Relaxed point defects in Zn4B2O7 (F4132)

Each is one defect in a periodic cell, named by the atoms that it adds and removes. Nearby atoms may have rearranged, and its site needn't be the most stable one. Unless it was free, the lattice is the bulk crystal's, which may come from another functional.

B in place of one Zn atom (B17O56Zn31, charge +1), loosely relaxed in r2SCAN:
104
Lattice="0 10.4592 0 -10.4592 0 0 0 0 10.4592" pbc="T T T"
O -10.437 0.025 0.024
O -2.872 1.312 0.318
O -2.159 3.906 0.338
O -8.179 6.606 0.353
O -7.519 9.2 0.391
Zn -4.028 4.124 0.984
Zn -6.328 6.438 0.96
Zn -1.04 1.23 1.131
Zn -9.327 9.423 1.226
B -3.825 1.332 1.308
O -4.775 2.321 1.346
B -1.201 3.966 1.332
B -9.153 6.634 1.335
O -10.141 7.59 1.311
O -5.549 8.215 1.287
B -6.522 9.205 1.336
O -0.183 3.031 1.373
Zn -3.715 8.994 1.436
Zn -1.5 6.747 1.479
Zn -6.587 1.58 1.648
Zn -8.813 3.874 1.578
O -3.849 0.345 2.278
O -1.282 4.947 2.296
O -9.12 5.684 2.324
O -6.475 10.153 2.334
O -2.637 7.872 2.62
O -3.985 4.925 2.797
O -1.254 0.396 2.94
O -7.58 2.883 2.869
O -9.082 10.283 3.028
O -6.627 5.145 3.187
Zn -3.828 6.711 3.652
Zn -1.491 9.024 3.72
O -5.331 3.203 3.834
B -6.7 3.773 3.763
B -4.181 3.976 3.77
O -5.748 7.288 3.766
B -1.242 1.341 3.936
Zn -8.872 1.656 3.87
O -10.117 8.305 3.904
O -0.298 2.341 3.978
B -6.686 6.289 3.972
B -9.124 9.265 3.963
Zn -3.98 0.925 4.134
Zn -1.286 4.107 4.096
Zn -9.474 6.435 4.127
Zn -6.36 9.18 4.105
O -3.178 3.765 4.702
O -2.225 1.289 4.915
O -7.658 6.482 4.92
O -8.16 9.184 4.944
O -7.27 3.844 5.137
O -0.097 5.21 5.227
O -5.221 10.367 5.204
O -3.026 6.433 5.484
O -2.298 9.095 5.564
O -8.132 1.348 5.682
B -6.487 3.778 6.283
Zn -1.214 6.371 6.347
Zn -6.327 0.985 6.431
Zn -9.515 4.141 6.445
O -4.977 7.433 6.438
Zn -4.112 9.243 6.372
O -5.54 2.803 6.473
B -4.011 6.448 6.452
O -0.334 8.142 6.524
B -1.31 9.116 6.531
B -9.122 1.311 6.632
O -10.104 2.285 6.604
Zn -3.751 3.65 6.624
Zn -1.454 1.444 6.748
Zn -6.81 6.632 6.709
Zn -8.979 8.96 6.746
O -6.698 4.711 7.285
O -4.027 5.48 7.437
O -1.3 10.09 7.503
O -9.145 0.321 7.585
O -2.588 2.623 7.819
O -7.837 7.822 7.873
O -3.929 10.126 8.14
O -9.174 4.915 8.219
O -1.366 5.569 8.161
O -6.551 0.341 8.3
Zn -3.71 1.481 8.959
Zn -1.438 3.726 8.963
Zn -9.018 6.747 9.001
Zn -6.735 8.966 9.023
B -1.345 6.535 9.149
O -4.891 8.164 9.094
B -3.923 9.151 9.113
O -5.511 2.3 9.177
O -10.069 2.94 9.198
B -9.126 3.938 9.205
Zn -6.355 4.096 9.177
Zn -4.09 6.348 9.247
O -0.37 7.506 9.157
B -6.491 1.335 9.259
Zn -9.231 1.13 9.419
Zn -1.103 9.355 9.352
O -2.318 6.528 10.125
O -2.951 9.158 10.087
O -8.127 3.982 10.151
O -7.428 1.374 10.275
O -5.253 5.23 10.365
